Relaxed structures: P63/mmc InGaO3(10-10) on Cmcm BaZnOS(110)

2 cells of InGaO3(10-10) on 2 of BaZnOS(110), with [1-210] along [1-10]; the film is strained by +1.3% and +1.1% in the plane and −1.0% along its normal. The learned potential PET-MAD placed the film on the substrate, for up to three pairs of terminations. DFT then relaxed up to 6 Å on each side of the interface, with the rest of the substrate held and the rest of the film rigid, and the same atoms of each slab alone.

The interface (20 Ba, 28 Ga, 28 In, 104 O, 20 S and 20 Zn atoms), relaxed in r2SCAN+rVV10:
220
Lattice="0 6.7132 0 -12.1887 0 0 0 0 51.84" pbc="T T F"
S -10.666 3.465 6.809
S -4.572 3.465 6.809
Ba -7.618 2.953 7.389
Ba -1.524 2.953 7.389
Ba -10.665 0.067 8.052
Ba -4.571 0.067 8.052
S -7.62 6.024 8.142
S -1.525 6.024 8.142
Zn -10.666 3.237 9.071
Zn -4.571 3.237 9.071
O -9.127 2.078 9.553
O -6.116 2.082 9.554
O -3.033 2.078 9.553
O -0.022 2.082 9.554
Zn -7.619 0.824 9.877
Zn -1.525 0.824 9.877
S -10.665 5.017 10.627
S -4.571 5.017 10.627
Ba -7.618 3.988 11.002
Ba -1.523 3.988 11.002
Ba -10.666 1.367 11.78
Ba -4.572 1.367 11.78
S -7.62 0.287 12.13
S -1.526 0.287 12.13
Zn -10.665 4.467 12.894
Zn -4.571 4.467 12.894
O -9.142 3.259 13.264
O -6.094 3.259 13.264
O -3.047 3.259 13.264
O 0 3.259 13.264
Zn -7.618 2.05 13.634
Zn -1.524 2.05 13.634
S -10.665 6.209 14.417
S -4.571 6.209 14.417
Ba -7.618 5.146 14.742
Ba -1.524 5.146 14.742
Ba -10.665 2.523 15.546
Ba -4.571 2.523 15.546
S -7.618 1.46 15.871
S -1.524 1.46 15.871
Zn -10.665 5.619 16.654
Zn -4.571 5.619 16.654
O -9.142 4.41 17.024
O -6.094 4.41 17.024
O -3.047 4.41 17.024
O 0 4.41 17.024
Zn -7.618 3.202 17.394
Zn -1.524 3.202 17.394
S -10.665 0.647 18.176
S -4.571 0.647 18.176
Ba -7.618 6.297 18.502
Ba -1.524 6.297 18.502
Ba -10.665 3.675 19.305
Ba -4.571 3.675 19.305
S -7.618 2.611 19.631
S -1.524 2.611 19.631
Zn -4.607 0.004 20.439
O -0.047 5.466 20.525
Zn -10.698 6.689 20.473
O -3.106 5.5 20.839
O -6.139 5.58 20.809
O -9.148 5.533 20.889
Zn -1.518 4.351 21.18
Zn -7.602 4.349 21.252
S -10.536 1.8 21.915
Ba -1.563 0.808 21.954
S -4.673 1.724 22.069
Ba -7.635 0.766 22.322
Ba -10.488 4.53 23.118
Ba -4.548 4.73 23.21
O -12.064 6.338 23.259
S -1.676 3.49 23.395
S -7.521 3.923 23.602
Zn -10.983 0.957 24.041
Zn -4.446 1.01 24.201
Zn -1.114 5.467 24.27
O -2.51 0.145 24.352
O -5.921 6.515 24.845
O -9.661 6.46 24.866
Zn -7.781 5.874 25.147
O -12.129 1.224 25.728
Ga -1.991 1.11 25.902
O -0.113 4.662 25.927
O -3.973 1.461 26.014
O -3.942 4.457 25.952
Ga -2.107 4.458 26.265
In -10.836 6.226 26.739
In -4.92 6.247 26.823
In -11.44 2.863 26.924
O -7.701 2.84 27.011
O -1.769 2.752 26.968
In -5.226 2.883 26.989
O -2.046 6.236 26.976
O -8.133 6.15 27.08
O -10.062 1.288 27.724
O -10.089 4.396 27.687
Ga -8.026 1.188 27.813
O -6.003 4.649 27.839
O -6.016 1.07 27.864
Ga -8.036 4.451 27.859
O -12.09 6.216 28.723
O -3.922 2.862 28.802
O -3.888 6.213 28.827
Ga -1.894 6.22 28.84
Ga -1.981 2.82 28.875
O 0 2.844 28.906
In -11.03 1.159 29.712
O -8.073 1.162 29.745
In -4.977 1.153 29.742
O -1.935 1.156 29.749
In -11.059 4.535 29.708
O -1.928 4.533 29.724
In -4.968 4.557 29.739
O -8.072 4.512 29.758
O -10.008 2.848 30.668
Ga -8.031 2.834 30.683
O -6.053 2.851 30.659
O -10.004 6.191 30.664
Ga -8.026 6.2 30.676
O -6.064 6.202 30.691
O -12.136 1.152 31.633
O -3.912 1.182 31.635
Ga -1.93 1.166 31.62
O -12.136 4.508 31.633
O -3.912 4.539 31.635
Ga -1.93 4.523 31.62
In -11.072 2.845 32.577
O -8.024 2.845 32.6
In -4.977 2.846 32.578
O -1.928 2.845 32.555
In -11.072 6.202 32.577
O -8.024 6.201 32.6
In -4.977 6.202 32.578
O -1.928 6.201 32.555
O -10.007 1.182 33.521
Ga -8.025 1.166 33.535
O -6.043 1.153 33.521
O -10.007 4.538 33.521
Ga -8.025 4.522 33.535
O -6.043 4.51 33.521
O -12.136 2.83 34.481
Ga -1.93 2.845 34.468
O -3.912 2.861 34.483
O -12.136 6.187 34.481
O -3.912 6.217 34.483
Ga -1.93 6.201 34.468
In -11.072 1.167 35.425
O -8.024 1.167 35.448
In -4.977 1.167 35.426
O -1.928 1.166 35.403
In -11.072 4.524 35.425
O -8.024 4.523 35.448
In -4.977 4.524 35.426
O -1.928 4.523 35.403
Ga -8.025 2.844 36.383
O -6.043 2.832 36.369
O -10.007 2.86 36.37
O -10.007 6.217 36.37
Ga -8.025 6.201 36.383
O -6.043 6.188 36.369
O -12.136 1.152 37.329
O -3.912 1.182 37.331
Ga -1.93 1.166 37.316
O -12.136 4.508 37.329
O -3.912 4.539 37.331
Ga -1.93 4.523 37.316
In -11.072 2.845 38.273
O -8.024 2.845 38.296
In -4.977 2.846 38.274
O -1.928 2.845 38.251
In -11.072 6.202 38.273
O -8.024 6.201 38.296
In -4.977 6.202 38.274
O -1.928 6.201 38.251
O -10.007 1.182 39.218
Ga -8.025 1.166 39.231
O -6.043 1.153 39.217
O -10.007 4.538 39.218
Ga -8.025 4.522 39.231
O -6.043 4.51 39.217
O -12.144 2.846 40.19
O -3.903 2.844 40.189
Ga -1.929 2.845 40.204
O -12.144 6.203 40.19
O -3.903 6.2 40.189
Ga -1.929 6.202 40.204
In -11.113 1.168 41.131
O -8.022 1.166 41.092
In -4.934 1.165 41.13
In -11.113 4.525 41.131
O -8.022 4.523 41.092
In -4.934 4.522 41.13
O -1.927 1.167 41.154
O -1.927 4.524 41.154
Ga -8.023 2.845 41.918
Ga -8.023 6.202 41.918
O -9.976 2.846 41.976
O -6.068 2.844 41.977
O -9.976 6.202 41.976
O -6.068 6.201 41.977
Ga -1.928 1.165 43.112
Ga -1.928 4.522 43.112
O -11.951 1.167 43.176
O -4.096 1.167 43.174
O -11.951 4.523 43.176
O -4.096 4.524 43.174
O -8.026 2.846 43.802
O -1.933 2.843 43.812
O -8.026 6.202 43.802
O -1.933 6.199 43.812
In -10.841 2.845 43.972
In -5.199 2.847 43.972
In -10.841 6.202 43.972
In -5.199 6.204 43.972
Ga -8.024 1.168 44.669
Ga -8.024 4.524 44.669
O -9.845 1.165 45
O -6.202 1.169 44.999
O -9.845 4.521 45
O -6.202 4.525 44.999

The strained slab of P63/mmc InGaO3(10-10) alone (28 Ga, 28 In and 84 O atoms), relaxed in r2SCAN+rVV10:
140
Lattice="0 6.7132 0 -12.1887 0 0 0 0 33.6" pbc="T T F"
O -3.787 1.152 7.243
O -0.141 1.151 7.243
O -3.787 4.508 7.243
O -0.142 4.507 7.243
Ga -1.964 1.151 7.564
Ga -1.964 4.508 7.564
In -11.326 2.828 8.262
In -4.789 2.83 8.262
In -11.326 6.185 8.262
In -4.789 6.187 8.262
O -8.058 2.83 8.409
O -1.964 2.829 8.425
O -8.058 6.187 8.409
O -1.964 6.186 8.425
O -10.212 1.15 9.056
Ga -8.058 1.152 9.111
O -5.905 1.152 9.056
O -10.211 4.507 9.056
Ga -8.058 4.508 9.111
O -5.905 4.509 9.056
O -3.919 2.832 10.247
O -0.009 2.827 10.246
O -3.919 6.188 10.247
O -0.008 6.184 10.246
Ga -1.964 2.829 10.306
Ga -1.964 6.186 10.306
In -11.059 1.149 11.098
O -8.057 1.151 11.069
In -5.058 1.154 11.099
O -1.964 1.151 11.132
In -11.059 4.505 11.098
O -8.058 4.508 11.069
In -5.058 4.51 11.099
O -1.964 4.508 11.132
O -10.024 2.827 12.035
Ga -8.058 2.829 12.02
O -6.093 2.832 12.036
O -10.024 6.184 12.035
Ga -8.058 6.186 12.02
O -6.093 6.189 12.036
O -12.17 1.136 13.007
O -3.946 1.167 13.009
Ga -1.964 1.151 12.994
O -12.17 4.493 13.007
O -3.946 4.523 13.009
Ga -1.964 4.507 12.994
O -1.962 2.829 13.929
O -1.962 6.186 13.929
In -11.106 2.83 13.951
O -8.058 2.829 13.974
In -5.011 2.83 13.952
In -11.106 6.186 13.951
O -8.058 6.186 13.974
In -5.011 6.187 13.952
O -6.077 1.138 14.895
O -10.04 1.166 14.895
Ga -8.059 1.15 14.909
O -10.04 4.523 14.895
Ga -8.059 4.507 14.909
O -6.077 4.494 14.895
Ga -1.964 2.829 15.842
Ga -1.964 6.186 15.842
O -12.17 2.814 15.855
O -3.946 2.845 15.857
O -12.17 6.171 15.855
O -3.946 6.202 15.857
In -11.106 1.152 16.799
O -8.058 1.151 16.822
In -5.011 1.152 16.8
O -1.962 1.151 16.777
In -11.106 4.508 16.799
O -8.058 4.507 16.822
In -5.011 4.508 16.8
O -1.962 4.507 16.777
O -10.04 2.844 17.744
O -6.077 2.816 17.743
O -10.04 6.201 17.744
O -6.077 6.173 17.743
Ga -8.059 2.829 17.757
Ga -8.059 6.185 17.757
O -12.17 1.136 18.703
O -3.946 1.167 18.705
Ga -1.964 1.151 18.691
O -12.17 4.493 18.703
O -3.946 4.523 18.705
Ga -1.964 4.507 18.691
In -11.106 2.83 19.647
In -5.011 2.83 19.648
O -1.962 2.829 19.625
In -11.106 6.186 19.647
In -5.011 6.187 19.648
O -1.962 6.186 19.625
O -8.058 2.829 19.67
O -8.058 6.186 19.67
O -6.077 1.138 20.591
O -10.04 1.166 20.592
Ga -8.059 1.15 20.605
O -10.04 4.523 20.592
Ga -8.059 4.507 20.605
O -6.077 4.494 20.591
O -12.178 2.831 21.564
O -3.937 2.828 21.563
Ga -1.963 2.829 21.578
O -12.178 6.187 21.564
O -3.937 6.185 21.563
Ga -1.963 6.186 21.578
In -4.968 1.15 22.504
In -11.147 1.152 22.505
O -8.056 1.151 22.466
O -1.961 1.151 22.528
In -11.147 4.509 22.505
O -8.056 4.507 22.466
In -4.968 4.506 22.504
O -1.961 4.508 22.528
O -10.01 2.83 23.35
Ga -8.057 2.829 23.292
O -10.01 6.187 23.35
Ga -8.057 6.186 23.292
O -6.102 2.828 23.351
O -6.102 6.185 23.351
Ga -1.962 1.15 24.486
O -11.985 1.151 24.55
O -4.13 1.151 24.548
O -11.985 4.508 24.55
O -4.13 4.508 24.548
Ga -1.962 4.506 24.486
O -8.06 2.83 25.176
O -1.967 2.827 25.186
O -8.06 6.187 25.176
O -1.967 6.184 25.186
In -10.875 2.829 25.346
In -5.233 2.831 25.346
In -10.875 6.186 25.346
In -5.233 6.188 25.346
Ga -8.057 1.152 26.043
Ga -8.057 4.509 26.043
O -9.879 1.149 26.374
O -6.235 1.153 26.373
O -9.879 4.506 26.374
O -6.235 4.51 26.373

The interface (20 Ba, 28 Ga, 28 In, 104 O, 20 S and 20 Zn atoms), relaxed in r2SCAN+rVV10:
220
Lattice="0 6.7132 0 -12.1887 0 0 0 0 51.84" pbc="T T F"
Zn -10.665 2.069 6.595
Zn -4.571 2.069 6.595
O -9.119 1.114 6.957
O -6.113 1.108 6.96
O -3.025 1.114 6.957
O -0.018 1.108 6.96
Zn -7.619 0.054 7.195
Zn -1.525 0.054 7.195
S -10.666 4.039 7.686
S -4.572 4.039 7.686
Ba -7.618 2.984 8.112
Ba -1.523 2.984 8.112
Ba -10.666 0.135 8.966
Ba -4.572 0.135 8.966
S -7.622 5.845 9.285
S -1.527 5.845 9.285
Zn -10.665 3.32 9.945
Zn -4.571 3.32 9.945
O -9.134 2.145 10.381
O -6.101 2.144 10.382
O -3.04 2.145 10.381
O -0.007 2.144 10.382
Zn -7.618 0.936 10.742
Zn -1.524 0.936 10.742
S -10.665 5.057 11.539
S -4.571 5.057 11.539
Ba -7.618 3.994 11.865
Ba -1.524 3.994 11.865
Ba -10.665 1.372 12.668
Ba -4.571 1.372 12.668
S -7.618 0.308 12.994
S -1.524 0.308 12.994
Zn -10.665 4.467 13.776
Zn -4.571 4.467 13.776
O -9.142 3.259 14.146
O -6.094 3.259 14.146
O -3.047 3.259 14.146
O 0 3.259 14.146
Zn -7.618 2.05 14.516
Zn -1.524 2.05 14.516
S -10.665 6.209 15.299
S -4.571 6.209 15.299
Ba -7.618 5.146 15.624
Ba -1.524 5.146 15.624
Ba -10.665 2.523 16.428
Ba -4.571 2.523 16.428
S -7.618 1.46 16.753
S -1.524 1.46 16.753
Zn -10.665 5.619 17.536
Zn -4.571 5.619 17.536
O -9.142 4.41 17.906
O -6.094 4.41 17.906
O -3.047 4.41 17.906
O 0 4.41 17.906
Zn -7.618 3.202 18.276
Zn -1.524 3.202 18.276
S -10.681 0.673 19.02
S -4.561 0.664 19.039
Ba -1.525 6.319 19.326
Ba -7.621 6.318 19.421
Ba -10.625 3.677 20.196
Ba -4.607 3.666 20.187
S -1.524 2.597 20.504
S -7.614 2.654 20.564
Zn -4.597 0.131 21.296
Zn -10.639 0.153 21.276
O -6.05 5.54 21.597
O -9.188 5.579 21.573
O -3.051 5.588 21.638
O -0.019 5.627 21.638
Zn -1.524 4.407 21.879
Zn -7.647 4.489 22.116
S -10.648 1.745 22.912
S -4.577 1.659 22.997
Ba -1.472 0.829 23.076
Ba -7.638 1.052 23.334
Ba -10.759 4.836 23.837
Ba -4.589 4.784 23.788
S -1.57 4.033 24.171
S -7.665 4.27 24.385
O -12.055 6.527 25.623
O -3.414 6.3 26.059
O -3.427 2.868 26.253
O -11.587 3.1 26.257
Ga -1.414 3.069 26.251
Ga -1.546 6.293 26.321
In -11.053 1.17 27.044
In -4.549 1.218 27.114
O -7.224 1.113 27.153
O -1.365 1.337 27.181
In -10.195 4.341 27.326
In -4.164 4.528 27.276
O -1.571 4.675 27.297
O -7.953 4.479 27.54
O -9.798 6.323 27.802
O -5.44 6.083 27.976
Ga -7.456 6.195 27.997
O -9.553 2.485 28.085
Ga -7.518 2.733 28.064
O -5.516 2.948 28.052
O -3.457 1.155 29.027
O -11.748 1.14 29.108
Ga -1.506 1.2 29.092
O -11.603 4.472 29.064
O -3.384 4.508 29.229
Ga -1.38 4.537 29.158
In -10.596 6.197 29.943
O -7.58 6.207 29.924
In -10.576 2.768 30.004
O -7.533 2.792 30.011
In -4.565 2.835 30.011
O -1.448 2.852 29.999
In -4.519 6.192 30.001
O -1.455 6.219 29.989
O -9.536 1.107 30.934
Ga -7.564 1.131 30.928
O -5.578 1.131 30.919
O -9.523 4.505 30.889
Ga -7.569 4.506 30.897
O -5.608 4.532 30.927
O -11.668 2.809 31.885
O -3.444 2.839 31.887
Ga -1.462 2.823 31.873
O -11.668 6.165 31.885
O -3.444 6.196 31.887
Ga -1.462 6.18 31.873
In -10.604 1.146 32.829
In -4.509 1.146 32.83
O -1.461 1.145 32.807
In -10.604 4.502 32.829
In -4.509 4.503 32.83
O -1.461 4.501 32.807
O -7.556 1.145 32.852
O -7.556 4.502 32.852
O -9.539 2.839 33.774
Ga -7.557 2.823 33.787
O -5.575 2.81 33.773
O -9.539 6.195 33.774
Ga -7.557 6.179 33.787
O -5.575 6.167 33.773
O -11.668 1.13 34.733
Ga -1.462 1.145 34.721
O -3.444 1.161 34.735
O -11.668 4.487 34.733
O -3.444 4.518 34.735
Ga -1.462 4.502 34.721
In -10.604 2.824 35.677
O -7.556 2.823 35.7
In -4.509 2.824 35.678
O -1.461 2.823 35.656
In -10.604 6.181 35.677
O -7.556 6.18 35.7
In -4.509 6.181 35.678
O -1.461 6.18 35.656
Ga -7.557 1.144 36.636
O -5.575 1.132 36.621
O -9.539 1.16 36.622
O -9.539 4.517 36.622
Ga -7.557 4.501 36.636
O -5.575 4.488 36.621
O -11.668 2.809 37.582
O -3.444 2.839 37.583
Ga -1.462 2.823 37.569
O -11.668 6.165 37.582
O -3.444 6.196 37.583
Ga -1.462 6.18 37.569
In -10.604 1.146 38.525
O -7.556 1.145 38.548
In -4.509 1.146 38.527
O -1.461 1.145 38.504
In -10.604 4.502 38.525
O -7.556 4.502 38.548
In -4.509 4.503 38.527
O -1.461 4.501 38.504
O -9.539 2.839 39.47
Ga -7.557 2.823 39.484
O -5.575 2.81 39.47
O -9.539 6.195 39.47
Ga -7.557 6.179 39.484
O -5.575 6.167 39.47
O -11.676 1.147 40.442
O -3.435 1.144 40.442
O -11.676 4.503 40.442
O -3.435 4.5 40.442
Ga -1.461 1.145 40.456
Ga -1.461 4.502 40.456
O -7.555 2.823 41.344
O -7.555 6.18 41.344
In -10.645 2.825 41.383
In -4.466 2.822 41.383
O -1.459 2.824 41.406
In -10.645 6.181 41.383
In -4.466 6.179 41.383
O -1.459 6.181 41.406
O -9.509 1.146 42.228
Ga -7.555 1.145 42.17
O -5.6 1.144 42.23
O -9.509 4.503 42.228
Ga -7.555 4.502 42.17
O -5.6 4.501 42.23
O -11.483 2.823 43.428
O -3.628 2.824 43.426
Ga -1.46 2.822 43.364
O -11.483 6.18 43.428
O -3.628 6.18 43.426
Ga -1.46 6.178 43.364
O -7.558 1.146 44.054
O -1.465 1.143 44.064
O -7.558 4.502 44.054
O -1.465 4.499 44.064
In -10.373 1.145 44.224
In -4.731 1.147 44.225
In -10.373 4.502 44.224
In -4.731 4.504 44.225
Ga -7.556 2.824 44.921
Ga -7.556 6.181 44.921
O -9.377 2.821 45.252
O -5.734 2.825 45.251
O -9.377 6.178 45.252
O -5.734 6.182 45.251

The interface (20 Ba, 28 Ga, 28 In, 104 O, 20 S and 20 Zn atoms), relaxed in r2SCAN+rVV10:
220
Lattice="0 6.7132 0 -12.1887 0 0 0 0 53.76" pbc="T T F"
Ba -10.663 0.262 7.405
Ba -4.569 0.262 7.405
S -7.62 5.927 7.423
S -1.526 5.927 7.423
Zn -10.664 3.242 8.74
Zn -4.57 3.242 8.74
O -12.105 2.05 8.818
O -9.228 2.047 8.812
O -6.01 2.05 8.818
O -3.134 2.047 8.812
Zn -7.617 0.891 8.931
Zn -1.523 0.891 8.931
S -10.664 5.123 9.884
S -4.57 5.123 9.884
Ba -7.618 4.001 10.013
Ba -1.523 4.001 10.013
Ba -10.666 1.305 11.158
Ba -4.572 1.305 11.158
S -7.621 0.315 11.298
S -1.527 0.315 11.298
Zn -10.665 4.447 12.134
Zn -4.57 4.447 12.134
O -9.142 3.259 12.473
O -6.094 3.259 12.473
O -3.047 3.259 12.473
O 0 3.259 12.473
Zn -7.618 2.05 12.843
Zn -1.524 2.05 12.843
S -10.665 6.209 13.625
S -4.571 6.209 13.625
Ba -7.618 5.146 13.951
Ba -1.524 5.146 13.951
Ba -10.665 2.523 14.754
Ba -4.571 2.523 14.754
S -7.618 1.46 15.08
S -1.524 1.46 15.08
Zn -10.665 5.619 15.862
Zn -4.571 5.619 15.862
O -9.142 4.41 16.232
O -6.094 4.41 16.232
O -3.047 4.41 16.232
O 0 4.41 16.232
Zn -7.618 3.202 16.602
Zn -1.524 3.202 16.602
S -10.665 0.647 17.385
S -4.571 0.647 17.385
Ba -7.618 6.297 17.71
Ba -1.524 6.297 17.71
Ba -10.665 3.675 18.514
Ba -4.571 3.675 18.514
S -7.618 2.611 18.839
S -1.524 2.611 18.839
Zn -10.665 0.057 19.622
Zn -4.571 0.057 19.622
O -9.127 5.561 19.973
O -6.091 5.554 19.997
O -3.054 5.551 19.988
O -0.013 5.561 19.96
Zn -7.625 4.37 20.346
Zn -1.515 4.367 20.343
S -10.662 1.78 21.171
S -4.575 1.802 21.175
Ba -7.65 0.798 21.325
Ba -1.491 0.785 21.317
Ba -4.563 4.849 22.308
Ba -10.668 4.768 22.486
S -7.569 3.692 22.61
S -1.562 3.667 22.579
Zn -4.565 1.129 23.467
O -9.057 0.022 23.626
O -2.985 0.025 23.559
O -6.183 0.094 23.613
Zn -10.68 1.15 23.562
O -0.08 6.689 23.588
Zn -1.548 5.533 23.758
Zn -7.594 5.572 23.768
S -10.693 2.845 25.049
S -4.502 2.978 24.968
Ba -7.655 1.827 25.089
Ba -1.534 1.757 25.065
O -2.601 0.001 27.036
O -6.3 0.014 27.183
Ga -4.393 3.292 27.225
O -2.265 3.219 27.314
O -6.471 3.445 27.279
Ga -4.424 6.693 27.413
O -4.27 4.945 28.239
In -1.703 5.099 28.198
O -4.531 1.707 28.32
In -7.572 5.065 28.259
In -7.017 1.747 28.405
In -0.965 1.869 28.415
O -10.035 5.132 28.379
O -10.846 1.774 28.51
O -0.4 6.635 29.018
Ga -10.421 0.072 29.12
O -8.343 0.226 29.103
O -8.416 3.259 29.203
Ga -10.42 3.48 29.168
O -0.264 3.723 29.203
O -2.327 1.774 30.142
O -6.365 5.11 30.12
Ga -4.283 1.75 30.216
Ga -4.414 5.072 30.171
O -2.458 5.12 30.211
O -6.257 1.761 30.357
O -10.469 0.074 31.055
In -7.427 0.081 31.103
O -4.343 0.056 31.074
In -1.309 0.06 31.065
In -7.459 3.432 31.122
O -4.337 3.426 31.095
O -10.445 3.454 31.123
In -1.289 3.482 31.107
O -8.499 1.74 32.046
Ga -10.464 1.758 32.014
O -0.246 1.753 32
Ga -10.462 5.128 32.025
O -8.48 5.135 32.025
O -0.245 5.144 32.042
O -6.343 0.099 32.988
Ga -4.361 0.083 32.974
O -2.378 0.068 32.987
Ga -4.361 3.439 32.974
O -2.378 3.425 32.987
O -6.343 3.455 32.988
In -7.408 1.762 33.932
O -4.36 1.761 33.909
In -1.315 1.762 33.93
In -7.408 5.119 33.932
O -4.36 5.117 33.909
In -1.315 5.118 33.93
O -10.455 1.761 33.954
O -10.455 5.118 33.954
Ga -10.456 0.082 34.889
O -8.474 0.07 34.875
O -0.249 0.098 34.875
Ga -10.456 3.439 34.889
O -8.474 3.426 34.875
O -0.249 3.455 34.875
O -2.378 1.746 35.835
O -6.343 1.777 35.837
Ga -4.361 1.761 35.822
O -6.343 5.134 35.837
Ga -4.361 5.118 35.822
O -2.378 5.103 35.835
O -10.455 0.083 36.802
In -7.408 0.084 36.78
O -4.36 0.083 36.757
In -1.315 0.084 36.779
O -10.455 3.439 36.802
In -7.408 3.44 36.78
O -4.36 3.439 36.757
In -1.315 3.44 36.779
O -8.474 1.748 37.723
Ga -10.456 1.76 37.737
O -0.249 1.776 37.723
Ga -10.456 5.117 37.737
O -8.474 5.104 37.723
O -0.249 5.133 37.723
O -6.343 0.099 38.685
Ga -4.361 0.083 38.67
O -2.378 0.068 38.683
Ga -4.361 3.439 38.67
O -2.378 3.425 38.683
O -6.343 3.455 38.685
O -10.455 1.761 39.65
In -7.408 1.762 39.628
O -4.36 1.761 39.605
In -1.315 1.762 39.627
O -10.455 5.118 39.65
In -7.408 5.119 39.628
O -4.36 5.117 39.605
In -1.315 5.118 39.627
Ga -10.456 0.082 40.585
O -8.474 0.07 40.571
O -0.249 0.098 40.572
Ga -10.456 3.439 40.585
O -8.474 3.426 40.571
O -0.249 3.455 40.572
O -6.334 1.76 41.543
O -2.386 1.763 41.544
O -6.334 5.117 41.543
O -2.386 5.119 41.544
Ga -4.36 1.761 41.558
Ga -4.36 5.118 41.558
O -10.454 0.083 42.446
O -10.454 3.439 42.446
In -7.365 0.082 42.484
O -4.358 0.083 42.508
In -1.355 0.084 42.485
In -7.365 3.438 42.484
O -4.358 3.44 42.508
In -1.355 3.441 42.485
Ga -10.454 1.761 43.272
O -8.499 1.76 43.331
O -0.219 1.762 43.33
Ga -10.454 5.118 43.272
O -8.499 5.117 43.331
O -0.219 5.119 43.33
O -6.527 0.083 44.528
Ga -4.359 0.082 44.466
O -2.194 0.083 44.53
O -6.527 3.44 44.528
Ga -4.359 3.438 44.466
O -2.194 3.439 44.53
O -10.457 1.762 45.155
O -4.364 1.759 45.166
O -10.457 5.119 45.155
O -4.364 5.115 45.166
In -7.63 1.763 45.326
In -1.083 1.761 45.326
In -7.63 5.12 45.326
In -1.083 5.118 45.326
Ga -10.455 0.084 46.022
Ga -10.455 3.44 46.022
O -8.633 0.085 46.353
O -0.088 0.081 46.354
O -8.633 3.441 46.353
O -0.088 3.438 46.354
